Relaxed surfaces of Fe2AlPt3 (P-3m1)

Miller indices refer to the conventional cell with roughly a = 5.5 Å, c = 6.5 Å. A slab's termination, or an adsorbate's site, needn't be the most stable one. Unless it was free, the lattice is the bulk crystal's, which may come from another functional.

A (0001) slab (4 Al, 8 Fe and 12 Pt atoms), relaxed in RPBE:
24
Lattice="5.4748 0 0 -2.7374 4.7413 0 0 0 25.8227" pbc="T T F"
Al 2.737 1.58 7.274
Pt 0 1.582 7.379
Pt -1.368 3.95 7.379
Pt 1.368 3.95 7.379
Fe 0 0 9.502
Fe -1.358 2.377 9.524
Fe 1.358 2.377 9.524
Fe 0 4.729 9.524
Pt 1.364 0.788 11.676
Pt 4.11 0.788 11.676
Pt 2.737 3.166 11.676
Al 0 3.161 11.91
Al 2.737 1.58 13.912
Pt 0 1.575 14.146
Pt -1.373 3.954 14.146
Pt 1.373 3.954 14.146
Fe 0 0 16.321
Fe 2.737 0.012 16.298
Fe 1.379 2.365 16.298
Fe 4.095 2.365 16.298
Pt 1.37 0.791 18.444
Pt 4.105 0.791 18.444
Pt 2.737 3.16 18.444
Al 0 3.161 18.549

A (0001) slab with O added as an adsorbate (12 Al, 24 Fe, 1 O and 36 Pt atoms, net moment 0.1 μB), relaxed in RPBE with the first 36 atoms held:
73
Lattice="0 9.4826 0 -8.2122 4.7413 0 0 0 25.8227" pbc="T T F"
Al -2.737 1.58 6.024
Al -5.475 6.322 6.024
Al 0 6.322 6.024
Pt 0 1.582 6.129
Pt -6.842 3.95 6.129
Pt -4.107 3.95 6.129
Pt -1.368 3.95 6.129
Pt -2.737 6.323 6.129
Pt -6.845 8.692 6.129
Pt -4.105 8.692 6.129
Pt -1.37 8.692 6.129
Pt -5.475 11.064 6.129
Fe 0 0 8.252
Fe -4.117 2.377 8.274
Fe -1.358 2.377 8.274
Fe -5.475 4.729 8.274
Fe -2.737 4.741 8.252
Fe 0 4.729 8.274
Fe -6.854 7.118 8.274
Fe -4.096 7.118 8.274
Fe -1.379 7.118 8.274
Fe -5.475 9.483 8.252
Fe -2.737 9.47 8.274
Fe -6.833 11.859 8.274
Pt -1.364 0.788 10.426
Pt -2.737 3.166 10.426
Pt -6.848 5.529 10.426
Pt -4.102 5.529 10.426
Pt -1.373 5.529 10.426
Pt -5.475 7.907 10.426
Pt 0 7.907 10.426
Pt -6.839 10.27 10.426
Pt -4.11 10.27 10.426
Al -5.475 3.161 10.66
Al 0 3.161 10.66
Al -2.737 7.902 10.66
Al -2.746 1.585 12.664
Al -5.479 6.314 12.664
Al -8.207 11.071 12.664
Pt -0.001 1.574 12.896
Pt -6.853 3.956 12.906
Pt -4.106 3.957 12.898
Pt -1.377 3.953 12.886
Pt -2.736 6.319 12.895
Pt -6.841 8.692 12.895
Pt -4.112 8.699 12.886
Pt -1.364 8.697 12.896
Pt -5.48 11.061 12.898
Fe -1.4 2.358 15.037
Fe -0.014 4.744 15.021
Fe -4.115 7.123 15.021
Fe -2.742 9.516 15.037
Fe -0.001 0 15.096
Fe -4.129 2.384 15.068
Fe -5.489 4.724 15.082
Fe -2.741 4.75 15.061
Fe -6.844 7.084 15.051
Fe -1.345 7.126 15.051
Fe -5.484 9.482 15.061
Fe -6.836 11.875 15.082
Pt -1.4 0.808 17.209
Pt -2.76 3.172 17.205
Pt -1.354 5.474 17.181
Pt -6.86 5.636 17.235
Pt -4.086 5.57 17.17
Pt -5.418 7.918 17.181
Pt -0.098 7.865 17.235
Pt -6.866 10.236 17.17
Pt -4.127 10.287 17.205
Al -8.211 7.885 17.283
Al -2.722 7.91 17.283
Al -5.382 3.107 17.457
O -6.639 3.833 18.508

A (0001) slab with O added as an adsorbate (12 Al, 24 Fe, 1 O and 36 Pt atoms, net moment 0.1 μB), relaxed in RPBE with the first 36 atoms held:
73
Lattice="0 9.4826 0 -8.2122 4.7413 0 0 0 25.8227" pbc="T T F"
Al -2.737 1.58 6.024
Al -5.475 6.322 6.024
Al 0 6.322 6.024
Pt 0 1.582 6.129
Pt -6.842 3.95 6.129
Pt -4.107 3.95 6.129
Pt -1.368 3.95 6.129
Pt -2.737 6.323 6.129
Pt -6.845 8.692 6.129
Pt -4.105 8.692 6.129
Pt -1.37 8.692 6.129
Pt -5.475 11.064 6.129
Fe 0 0 8.252
Fe -4.117 2.377 8.274
Fe -1.358 2.377 8.274
Fe -5.475 4.729 8.274
Fe -2.737 4.741 8.252
Fe 0 4.729 8.274
Fe -6.854 7.118 8.274
Fe -4.096 7.118 8.274
Fe -1.379 7.118 8.274
Fe -5.475 9.483 8.252
Fe -2.737 9.47 8.274
Fe -6.833 11.859 8.274
Pt -1.364 0.788 10.426
Pt -2.737 3.166 10.426
Pt -6.848 5.529 10.426
Pt -4.102 5.529 10.426
Pt -1.373 5.529 10.426
Pt -5.475 7.907 10.426
Pt 0 7.907 10.426
Pt -6.839 10.27 10.426
Pt -4.11 10.27 10.426
Al -5.475 3.161 10.66
Al 0 3.161 10.66
Al -2.737 7.902 10.66
Al -2.741 1.583 12.677
Al -5.477 6.311 12.658
Al -8.204 11.07 12.658
Pt -0.007 1.576 12.902
Pt -6.851 3.955 12.91
Pt -4.102 3.952 12.895
Pt -1.371 3.952 12.887
Pt -2.733 6.314 12.889
Pt -6.835 8.692 12.889
Pt -4.108 8.694 12.887
Pt -1.368 8.701 12.902
Pt -5.474 11.059 12.895
Fe -6.835 7.091 15.023
Fe -4.126 7.086 15.017
Fe -1.347 7.115 15.023
Fe -8.2 9.513 15.017
Fe -0.026 0.015 15.085
Fe -4.12 2.379 15.08
Fe -1.387 2.393 15.067
Fe -5.461 4.722 15.071
Fe -2.727 4.701 15.059
Fe -5.435 9.494 15.059
Fe -2.766 9.487 15.067
Fe -6.82 11.851 15.071
Pt -1.356 0.783 17.223
Pt -6.838 5.53 17.216
Pt -4.082 5.586 17.172
Pt -1.383 5.577 17.161
Pt -5.521 7.892 17.161
Pt -6.878 10.225 17.172
Pt -8.208 12.639 17.216
Pt -2.677 3.197 17.251
Al -0.022 3.151 17.281
Al -2.74 7.926 17.281
Pt -4.107 10.203 17.251
Al -5.617 3.243 17.437
O -4.355 2.514 18.494

A (0001) slab (12 Al, 24 Fe and 36 Pt atoms), relaxed in RPBE with the first 36 atoms held:
72
Lattice="0 9.4826 0 -8.2122 4.7413 0 0 0 25.8227" pbc="T T F"
Al -2.737 1.58 6.024
Al -5.475 6.322 6.024
Al 0 6.322 6.024
Pt 0 1.582 6.129
Pt -6.842 3.95 6.129
Pt -4.107 3.95 6.129
Pt -1.368 3.95 6.129
Pt -2.737 6.323 6.129
Pt -6.845 8.692 6.129
Pt -4.105 8.692 6.129
Pt -1.37 8.692 6.129
Pt -5.475 11.064 6.129
Fe 0 0 8.252
Fe -4.117 2.377 8.274
Fe -1.358 2.377 8.274
Fe -5.475 4.729 8.274
Fe -2.737 4.741 8.252
Fe 0 4.729 8.274
Fe -6.854 7.118 8.274
Fe -4.096 7.118 8.274
Fe -1.379 7.118 8.274
Fe -5.475 9.483 8.252
Fe -2.737 9.47 8.274
Fe -6.833 11.859 8.274
Pt -1.364 0.788 10.426
Pt -2.737 3.166 10.426
Pt -6.848 5.529 10.426
Pt -4.102 5.529 10.426
Pt -1.373 5.529 10.426
Pt -5.475 7.907 10.426
Pt 0 7.907 10.426
Pt -6.839 10.27 10.426
Pt -4.11 10.27 10.426
Al -5.475 3.161 10.66
Al 0 3.161 10.66
Al -2.737 7.902 10.66
Al -2.736 1.58 12.663
Al -5.474 6.322 12.663
Al 0 6.321 12.663
Pt -6.847 3.953 12.898
Pt -4.101 3.953 12.898
Pt -1.373 3.953 12.894
Pt -8.211 6.316 12.896
Pt -2.737 6.316 12.895
Pt -6.839 8.695 12.895
Pt -4.11 8.695 12.894
Pt -1.363 8.694 12.896
Pt -5.474 11.058 12.898
Fe -4.091 2.362 15.047
Fe -1.377 2.365 15.048
Fe -5.473 4.757 15.047
Fe -0.001 4.751 15.049
Fe -6.833 7.105 15.048
Fe -4.115 7.108 15.049
Fe -1.357 7.107 15.048
Fe -2.737 9.492 15.048
Fe -6.856 11.844 15.047
Fe 0 0 15.071
Fe -2.73 4.747 15.071
Fe -5.476 9.474 15.071
Pt -1.37 0.791 17.197
Pt -2.736 3.161 17.195
Pt -6.841 5.53 17.197
Pt -4.105 5.531 17.196
Pt -1.366 5.531 17.2
Pt -5.473 7.9 17.2
Pt -6.843 10.272 17.196
Pt -4.106 10.272 17.195
Pt -8.209 12.642 17.197
Al -5.47 3.158 17.294
Al -8.207 7.9 17.296
Al -2.733 7.899 17.296
